Relaxed surfaces of SrS2La2Bi6Y5Ni (R3m)

Miller indices refer to the conventional cell with roughly a = 4.5 Å, c = 86.2 Å. A slab's termination, or an adsorbate's site, needn't be the most stable one. Unless it was free, the lattice is the bulk crystal's, which may come from another functional.

A (1 0 -1 16) slab with OH added as an adsorbate (36 Bi, 1 H, 12 La, 6 Ni, 1 O, 12 S, 6 Sr and 30 Y atoms), relaxed in RPBE with the first 38 atoms held:
104
Lattice="9.0456 0 0 0 36.0013 0 0 0 23.7986" pbc="T T F"
Ni 0 33.466 6.988
Ni 4.523 33.466 6.988
Bi 0 13.488 7.914
Bi 4.523 13.488 7.914
Bi 0 4.468 7.984
Bi 4.523 4.468 7.984
Bi 0 8.973 7.959
Bi 4.523 8.973 7.959
Bi 0 31.019 7.979
Bi 4.523 31.019 7.979
Bi 0 35.869 8.047
Bi 4.523 35.869 8.047
Bi 0 26.652 8.051
Bi 4.523 26.652 8.051
Y 2.261 11.219 8.241
Y 6.784 11.219 8.241
La 2.261 15.867 8.158
La 6.784 15.867 8.158
S 0 18.017 8.211
S 4.523 18.017 8.211
Y 2.261 2.244 8.266
Y 6.784 2.244 8.266
Y 2.261 6.731 8.254
Y 6.784 6.731 8.254
Sr 2.261 20.181 8.347
Sr 6.784 20.181 8.347
S 0 22.322 8.34
S 4.523 22.322 8.34
Y 2.261 28.86 8.377
Y 6.784 28.86 8.377
Y 2.261 33.321 8.386
Y 6.784 33.321 8.386
La 2.261 24.389 8.536
La 6.784 24.389 8.536
Ni 2.261 35.875 9.76
Ni 6.784 35.875 9.76
La 0 18.095 11.207
La 4.523 18.095 11.207
Y 0 4.458 11.301
Y 4.523 4.458 11.301
Bi 2.262 6.71 11.305
Bi 6.784 6.71 11.306
Y 0 8.976 11.3
Y 4.524 8.976 11.299
Bi 2.262 11.219 11.294
Bi 6.785 11.221 11.293
Y 0.002 13.467 11.285
Y 4.521 13.467 11.285
Bi 2.262 15.712 11.298
Bi 6.785 15.711 11.295
S 6.784 20.161 11.294
Sr 0.01 22.34 11.347
Sr 4.509 22.34 11.335
Bi 2.261 2.096 11.409
Bi 6.784 2.096 11.409
S 2.261 20.192 11.365
S 6.782 24.537 11.376
Bi 2.26 29.017 11.432
Bi 6.784 29.003 11.428
Y 4.526 31.236 11.408
Y 9.041 31.237 11.408
S 2.26 24.491 11.453
La 0.016 26.616 11.483
La 4.506 26.618 11.478
Bi 2.261 33.491 11.451
Bi 6.784 33.494 11.45
Y 0 35.729 11.494
Y 4.522 35.73 11.494
Ni 0 2.143 12.974
Ni 4.523 2.143 12.974
La 6.778 20.25 14.214
S 4.723 22.346 14.237
Y 2.262 6.719 14.345
Y 6.785 6.719 14.345
S 8.788 22.355 14.251
Sr 6.771 24.548 14.334
Y 2.264 11.228 14.351
Y 6.784 11.22 14.352
Y 2.261 15.699 14.366
Y 6.791 15.728 14.362
S 0.012 26.711 14.5
S 4.505 26.708 14.499
Y 6.783 33.55 14.505
Y 2.261 33.553 14.505
Bi 0.002 8.955 14.648
Bi 4.522 8.954 14.649
Bi 4.532 13.474 14.631
Bi 9.04 13.472 14.632
La 2.286 20.475 14.551
Sr 2.295 24.316 14.616
La 2.258 28.834 14.565
La 6.785 28.864 14.56
Y 2.261 2.129 14.651
Y 6.784 2.132 14.651
Bi 0.001 4.424 14.654
Bi 4.523 4.425 14.654
Bi 0.036 17.983 14.684
Bi 4.497 17.967 14.682
Bi 0.002 31.266 14.806
Bi 4.519 31.264 14.806
Bi 4.523 35.857 14.824
Bi 9.044 35.856 14.824
O 2.228 22.236 16.112
H 1.359 22.234 16.55

A (1 0 -1 16) slab with OH added as an adsorbate (36 Bi, 1 H, 12 La, 6 Ni, 1 O, 12 S, 6 Sr and 30 Y atoms), relaxed in RPBE with the first 66 atoms held:
104
Lattice="9.0456 0 0 0 36.0013 0 0 0 23.7986" pbc="T T F"
Bi 0 31.283 6.465
Bi 4.523 31.283 6.465
Bi 0 35.863 6.484
Bi 4.523 35.863 6.484
Bi 0 4.419 6.647
Bi 4.523 4.419 6.647
Bi 0 8.946 6.646
Bi 4.523 8.946 6.646
Bi 0 17.962 6.608
Bi 4.523 17.962 6.608
Y 2.261 2.132 6.675
Y 6.784 2.132 6.675
Bi 0 13.464 6.656
Bi 4.523 13.464 6.656
La 2.261 28.869 6.715
La 6.784 28.869 6.715
S 0 26.71 6.759
S 4.523 26.71 6.759
Y 2.261 33.567 6.784
Y 6.784 33.567 6.784
Y 2.261 6.708 6.947
Y 6.784 6.708 6.947
Y 2.261 11.212 6.943
Y 6.784 11.212 6.943
Y 2.261 15.696 6.946
Y 6.784 15.696 6.946
S 0 22.349 6.895
S 4.523 22.349 6.895
Sr 2.261 24.526 6.905
Sr 6.784 24.526 6.905
La 2.261 20.264 7.083
La 6.784 20.264 7.083
Ni 0 2.139 8.347
Ni 4.523 2.139 8.347
La 0 26.629 9.76
La 4.523 26.629 9.76
Bi 2.261 29.001 9.847
Bi 6.784 29.001 9.847
Y 0 31.253 9.849
Y 4.523 31.253 9.849
Bi 2.261 33.496 9.843
Bi 6.784 33.496 9.843
Y 0 35.714 9.82
Y 4.523 35.714 9.82
Bi 2.261 2.1 9.918
Bi 6.784 2.1 9.918
Sr 0 22.366 9.929
Sr 4.523 22.366 9.929
S 2.261 24.517 9.858
S 6.784 24.517 9.858
Y 0 4.462 9.998
Y 4.523 4.462 9.998
Bi 2.261 6.696 9.986
Bi 6.784 6.696 9.986
Y 0 8.963 9.999
Y 4.523 8.963 9.999
Bi 2.261 11.215 10
Bi 6.784 11.215 10
Y 0 13.463 9.998
Y 4.523 13.463 9.998
Bi 2.261 15.725 10.007
Bi 6.784 15.725 10.007
S 2.261 20.206 9.994
S 6.784 20.206 9.994
La 0 18.095 10.092
La 4.523 18.095 10.092
Ni 2.262 35.905 11.565
Ni 6.784 35.907 11.566
S 4.712 22.323 12.821
S 8.806 22.315 12.829
La 6.78 24.405 12.767
Sr 6.773 20.153 12.946
Y 6.791 28.834 12.929
Y 2.261 28.865 12.93
Y 2.263 33.318 12.912
Y 6.785 33.33 12.912
Y 2.262 2.258 13.038
Y 6.785 2.258 13.039
Y 2.262 6.742 13.043
Y 6.785 6.74 13.043
Y 2.262 11.224 13.056
Y 6.784 11.226 13.056
La 2.259 15.886 13.146
La 6.786 15.858 13.145
S 0.018 18.017 13.088
S 4.504 18.016 13.088
La 2.284 24.175 13.119
Sr 2.287 20.368 13.205
Bi 0.039 26.63 13.24
Bi 4.494 26.645 13.237
Bi 0.001 4.479 13.312
Bi 4.523 4.479 13.312
Bi -0.001 8.982 13.338
Bi 4.524 8.981 13.338
Bi 4.535 31.014 13.319
Bi 9.038 31.016 13.32
Bi 0.002 35.875 13.261
Bi 4.522 35.874 13.262
Bi 0.003 13.494 13.383
Bi 4.52 13.496 13.383
Ni 0.002 33.465 14.308
Ni 4.523 33.463 14.307
O 2.233 22.443 14.709
H 1.373 22.449 15.164

A (1 0 -1 16) slab with OH added as an adsorbate (36 Bi, 1 H, 12 La, 6 Ni, 1 O, 12 S, 6 Sr and 30 Y atoms), relaxed in RPBE with the first 38 atoms held:
104
Lattice="9.0456 0 0 0 36.0013 0 0 0 23.7986" pbc="T T F"
Ni 0 33.466 6.988
Ni 4.523 33.466 6.988
Bi 0 13.488 7.914
Bi 4.523 13.488 7.914
Bi 0 4.468 7.984
Bi 4.523 4.468 7.984
Bi 0 8.973 7.959
Bi 4.523 8.973 7.959
Bi 0 31.019 7.979
Bi 4.523 31.019 7.979
Bi 0 35.869 8.047
Bi 4.523 35.869 8.047
Bi 0 26.652 8.051
Bi 4.523 26.652 8.051
Y 2.261 11.219 8.241
Y 6.784 11.219 8.241
La 2.261 15.867 8.158
La 6.784 15.867 8.158
S 0 18.017 8.211
S 4.523 18.017 8.211
Y 2.261 2.244 8.266
Y 6.784 2.244 8.266
Y 2.261 6.731 8.254
Y 6.784 6.731 8.254
Sr 2.261 20.181 8.347
Sr 6.784 20.181 8.347
S 0 22.322 8.34
S 4.523 22.322 8.34
Y 2.261 28.86 8.377
Y 6.784 28.86 8.377
Y 2.261 33.321 8.386
Y 6.784 33.321 8.386
La 2.261 24.389 8.536
La 6.784 24.389 8.536
Ni 2.261 35.875 9.76
Ni 6.784 35.875 9.76
La 0 18.095 11.207
La 4.523 18.095 11.207
Y 0 4.457 11.3
Y 4.523 4.457 11.3
Bi 2.261 6.707 11.305
Bi 6.784 6.706 11.305
Y -0.001 8.97 11.298
Y 4.524 8.97 11.298
Bi 2.261 11.211 11.291
Bi 6.784 11.214 11.292
Y 0.003 13.457 11.281
Y 4.52 13.457 11.28
Bi 2.261 15.709 11.295
Bi 6.784 15.702 11.285
S 2.262 20.158 11.297
S 6.784 20.182 11.349
Bi 2.261 2.097 11.409
Bi 6.784 2.097 11.409
Sr 0.037 22.324 11.392
Sr 4.486 22.324 11.391
S 2.261 24.508 11.431
S 6.784 24.507 11.403
Bi 2.262 29.026 11.424
Bi 6.784 29.024 11.425
Y -0.001 31.245 11.405
Y 4.523 31.245 11.405
Bi 6.784 33.499 11.45
La 0.002 26.636 11.463
La 4.521 26.636 11.462
Bi 2.261 33.498 11.45
Y 0 35.733 11.493
Y 4.523 35.733 11.493
Ni 0 2.144 12.974
Ni 4.523 2.144 12.974
Y 2.262 6.713 14.345
Y 6.784 6.713 14.344
Y 2.261 11.208 14.349
Y 6.784 15.674 14.349
La 6.785 20.264 14.266
Y 6.784 11.207 14.35
Y 2.261 15.686 14.36
S 4.603 22.398 14.377
S 8.969 22.399 14.378
Sr 2.262 24.558 14.398
Sr 6.785 24.552 14.364
S 0.009 26.729 14.485
S 4.511 26.73 14.487
Y 2.262 33.564 14.505
Y 6.784 33.564 14.505
Bi 0 8.945 14.649
Bi 4.523 8.945 14.649
Bi 0.002 13.45 14.628
Bi 4.521 13.45 14.628
Bi 4.546 17.927 14.646
Bi 9.021 17.925 14.645
La 2.261 28.874 14.552
La 6.785 28.88 14.553
Y 2.262 2.135 14.651
Y 6.784 2.135 14.651
Bi 0 4.425 14.655
Bi 4.523 4.425 14.655
Bi 0 31.285 14.807
Bi 4.523 31.285 14.807
Bi 0 35.865 14.826
Bi 4.523 35.865 14.826
La 2.261 20.357 14.854
O 2.257 20.778 16.932
H 2.266 20.668 17.891

A (1 0 -1 16) slab (36 Bi, 12 La, 6 Ni, 12 S, 6 Sr and 30 Y atoms), relaxed in RPBE with the first 38 atoms held:
102
Lattice="9.0456 0 0 0 36.0013 0 0 0 23.7986" pbc="T T F"
Ni 0 33.466 6.988
Ni 4.523 33.466 6.988
Bi 0 13.488 7.914
Bi 4.523 13.488 7.914
Bi 0 4.468 7.984
Bi 4.523 4.468 7.984
Bi 0 8.973 7.959
Bi 4.523 8.973 7.959
Bi 0 31.019 7.979
Bi 4.523 31.019 7.979
Bi 0 35.869 8.047
Bi 4.523 35.869 8.047
Bi 0 26.652 8.051
Bi 4.523 26.652 8.051
Y 2.261 11.219 8.241
Y 6.784 11.219 8.241
La 2.261 15.867 8.158
La 6.784 15.867 8.158
S 0 18.017 8.211
S 4.523 18.017 8.211
Y 2.261 2.244 8.266
Y 6.784 2.244 8.266
Y 2.261 6.731 8.254
Y 6.784 6.731 8.254
Sr 2.261 20.181 8.347
Sr 6.784 20.181 8.347
S 0 22.322 8.34
S 4.523 22.322 8.34
Y 2.261 28.86 8.377
Y 6.784 28.86 8.377
Y 2.261 33.321 8.386
Y 6.784 33.321 8.386
La 2.261 24.389 8.536
La 6.784 24.389 8.536
Ni 2.261 35.875 9.76
Ni 6.784 35.875 9.76
La 0 18.095 11.207
La 4.523 18.095 11.207
Y 0 4.46 11.3
Y 4.523 4.46 11.3
Bi 2.262 6.712 11.305
Bi 6.784 6.711 11.305
Y 0 8.979 11.298
Y 4.523 8.979 11.298
Bi 2.261 11.22 11.294
Bi 6.784 11.221 11.294
Y 0 13.47 11.286
Y 4.523 13.47 11.285
Bi 2.262 15.71 11.295
Bi 6.784 15.708 11.294
S 2.262 20.194 11.335
S 6.785 20.195 11.333
Bi 2.262 2.098 11.408
Bi 6.784 2.098 11.408
Sr 0.001 22.351 11.379
Sr 4.521 22.351 11.379
S 2.261 24.506 11.419
S 6.784 24.504 11.419
Bi 2.261 29.017 11.426
Bi 6.784 29.018 11.426
Y 0 31.238 11.406
Y 4.522 31.239 11.406
La 4.523 26.623 11.464
La 9.044 26.624 11.464
Bi 2.261 33.495 11.451
Bi 6.784 33.495 11.451
Y 0 35.731 11.493
Y 4.523 35.731 11.493
Ni 0 2.143 12.973
Ni 4.523 2.143 12.973
La 2.264 20.266 14.241
La 6.787 20.259 14.238
Y 2.262 6.717 14.345
Y 6.784 6.717 14.345
Y 2.261 11.22 14.352
Y 6.785 11.219 14.351
Y 2.261 15.693 14.357
Y 6.785 15.694 14.355
S 0.001 22.348 14.41
S 4.519 22.348 14.411
Sr 2.26 24.534 14.371
Sr 6.783 24.541 14.369
S 0 26.71 14.496
S 4.521 26.71 14.496
Y 2.261 33.552 14.506
Y 6.784 33.553 14.506
Y 2.262 2.132 14.649
Y 6.784 2.133 14.649
Bi 0 8.952 14.649
Bi 4.523 8.953 14.649
Bi 0 13.464 14.638
Bi 4.523 13.465 14.637
La 2.261 28.857 14.554
La 6.785 28.862 14.554
Bi 0 4.424 14.654
Bi 4.523 4.424 14.654
Bi 0.001 17.957 14.695
Bi 4.524 17.957 14.696
Bi 0 31.271 14.807
Bi 4.523 31.271 14.807
Bi 0 35.858 14.823
Bi 4.523 35.858 14.823

A (1 0 -1 16) slab with CO added as an adsorbate (36 Bi, 1 C, 12 La, 6 Ni, 1 O, 12 S, 6 Sr and 30 Y atoms), relaxed in RPBE with the first 66 atoms held:
104
Lattice="9.0456 0 0 0 36.0013 0 0 0 23.7986" pbc="T T F"
Bi 0 31.283 6.465
Bi 4.523 31.283 6.465
Bi 0 35.863 6.484
Bi 4.523 35.863 6.484
Bi 0 4.419 6.647
Bi 4.523 4.419 6.647
Bi 0 8.946 6.646
Bi 4.523 8.946 6.646
Bi 0 17.962 6.608
Bi 4.523 17.962 6.608
Y 2.261 2.132 6.675
Y 6.784 2.132 6.675
Bi 0 13.464 6.656
Bi 4.523 13.464 6.656
La 2.261 28.869 6.715
La 6.784 28.869 6.715
S 0 26.71 6.759
S 4.523 26.71 6.759
Y 2.261 33.567 6.784
Y 6.784 33.567 6.784
Y 2.261 6.708 6.947
Y 6.784 6.708 6.947
Y 2.261 11.212 6.943
Y 6.784 11.212 6.943
Y 2.261 15.696 6.946
Y 6.784 15.696 6.946
S 0 22.349 6.895
S 4.523 22.349 6.895
Sr 2.261 24.526 6.905
Sr 6.784 24.526 6.905
La 2.261 20.264 7.083
La 6.784 20.264 7.083
Ni 0 2.139 8.347
Ni 4.523 2.139 8.347
La 0 26.629 9.76
La 4.523 26.629 9.76
Bi 2.261 29.001 9.847
Bi 6.784 29.001 9.847
Y 0 31.253 9.849
Y 4.523 31.253 9.849
Bi 2.261 33.496 9.843
Bi 6.784 33.496 9.843
Y 0 35.714 9.82
Y 4.523 35.714 9.82
Bi 2.261 2.1 9.918
Bi 6.784 2.1 9.918
Sr 0 22.366 9.929
Sr 4.523 22.366 9.929
S 2.261 24.517 9.858
S 6.784 24.517 9.858
Y 0 4.462 9.998
Y 4.523 4.462 9.998
Bi 2.261 6.696 9.986
Bi 6.784 6.696 9.986
Y 0 8.963 9.999
Y 4.523 8.963 9.999
Bi 2.261 11.215 10
Bi 6.784 11.215 10
Y 0 13.463 9.998
Y 4.523 13.463 9.998
Bi 2.261 15.725 10.007
Bi 6.784 15.725 10.007
S 2.261 20.206 9.994
S 6.784 20.206 9.994
La 0 18.095 10.092
La 4.523 18.095 10.092
Ni 2.264 35.894 11.572
Ni 6.783 35.895 11.553
La 2.269 24.402 12.765
La 6.784 24.405 12.765
Y 2.254 28.894 12.923
Y 6.811 28.88 12.917
Y 6.806 33.355 12.909
Y 2.246 2.237 13.043
Y 6.797 2.24 13.037
Y 2.265 6.731 13.044
Y 6.778 6.729 13.044
Sr 2.262 20.186 12.952
Sr 6.786 20.187 12.952
S 0.002 22.335 12.959
S 4.526 22.334 12.961
Y 2.357 33.329 12.955
Y 2.26 11.219 13.057
Y 6.784 11.22 13.057
La 2.262 15.868 13.141
La 6.784 15.868 13.141
S 0 18.022 13.088
S 4.523 18.022 13.088
Bi 4.525 26.679 13.24
Bi 9.033 31.102 13.244
Bi 9.02 35.816 13.24
Bi 0.001 4.469 13.317
Bi 4.52 4.457 13.306
Bi 4.522 8.974 13.339
Bi 9.044 8.97 13.334
Bi 0.01 26.67 13.256
Bi 4.559 31.028 13.318
Bi 4.545 35.878 13.259
Bi -0.001 13.489 13.384
Bi 4.522 13.489 13.382
Ni 4.605 33.475 14.363
Ni 0.314 33.475 14.588
C 1.385 33.496 15.978
O 1.943 33.528 17.005

A (1 0 -1 16) slab (36 Bi, 12 La, 6 Ni, 12 S, 6 Sr and 30 Y atoms), relaxed in RPBE with the first 66 atoms held:
102
Lattice="9.0456 0 0 0 36.0013 0 0 0 23.7986" pbc="T T F"
Bi 0 31.283 6.465
Bi 4.523 31.283 6.465
Bi 0 35.863 6.484
Bi 4.523 35.863 6.484
Bi 0 4.419 6.647
Bi 4.523 4.419 6.647
Bi 0 8.946 6.646
Bi 4.523 8.946 6.646
Bi 0 17.962 6.608
Bi 4.523 17.962 6.608
Y 2.261 2.132 6.675
Y 6.784 2.132 6.675
Bi 0 13.464 6.656
Bi 4.523 13.464 6.656
La 2.261 28.869 6.715
La 6.784 28.869 6.715
S 0 26.71 6.759
S 4.523 26.71 6.759
Y 2.261 33.567 6.784
Y 6.784 33.567 6.784
Y 2.261 6.708 6.947
Y 6.784 6.708 6.947
Y 2.261 11.212 6.943
Y 6.784 11.212 6.943
Y 2.261 15.696 6.946
Y 6.784 15.696 6.946
S 0 22.349 6.895
S 4.523 22.349 6.895
Sr 2.261 24.526 6.905
Sr 6.784 24.526 6.905
La 2.261 20.264 7.083
La 6.784 20.264 7.083
Ni 0 2.139 8.347
Ni 4.523 2.139 8.347
La 0 26.629 9.76
La 4.523 26.629 9.76
Bi 2.261 29.001 9.847
Bi 6.784 29.001 9.847
Y 0 31.253 9.849
Y 4.523 31.253 9.849
Bi 2.261 33.496 9.843
Bi 6.784 33.496 9.843
Y 0 35.714 9.82
Y 4.523 35.714 9.82
Bi 2.261 2.1 9.918
Bi 6.784 2.1 9.918
Sr 0 22.366 9.929
Sr 4.523 22.366 9.929
S 2.261 24.517 9.858
S 6.784 24.517 9.858
Y 0 4.462 9.998
Y 4.523 4.462 9.998
Bi 2.261 6.696 9.986
Bi 6.784 6.696 9.986
Y 0 8.963 9.999
Y 4.523 8.963 9.999
Bi 2.261 11.215 10
Bi 6.784 11.215 10
Y 0 13.463 9.998
Y 4.523 13.463 9.998
Bi 2.261 15.725 10.007
Bi 6.784 15.725 10.007
S 2.261 20.206 9.994
S 6.784 20.206 9.994
La 0 18.095 10.092
La 4.523 18.095 10.092
Ni 2.26 35.907 11.565
Ni 6.782 35.908 11.567
La 2.258 24.392 12.762
La 6.783 24.392 12.764
Y 2.257 28.864 12.921
Y 6.78 28.864 12.921
Y 2.26 33.325 12.913
Y 6.778 33.327 12.915
Y 2.255 2.26 13.039
Y 6.778 2.259 13.039
Y 2.254 6.742 13.043
Y 6.776 6.741 13.044
Sr 2.259 20.18 12.951
Sr 6.783 20.18 12.951
S 4.521 22.323 12.961
S 9.044 22.323 12.959
Y 2.254 11.225 13.056
Y 6.777 11.224 13.056
La 2.255 15.868 13.141
La 6.779 15.868 13.141
S 4.519 18.017 13.089
S 9.042 18.018 13.089
Bi 4.519 26.656 13.242
Bi 4.516 4.478 13.313
Bi 9.038 4.479 13.313
Bi 4.515 8.98 13.338
Bi 9.038 8.979 13.338
Bi 9.042 26.656 13.252
Bi 4.521 31.024 13.324
Bi 9.041 31.026 13.313
Bi 4.518 35.876 13.262
Bi 9.043 35.876 13.262
Bi 4.516 13.491 13.385
Bi 9.039 13.49 13.385
Ni 0.009 33.469 14.314
Ni 4.522 33.473 14.319
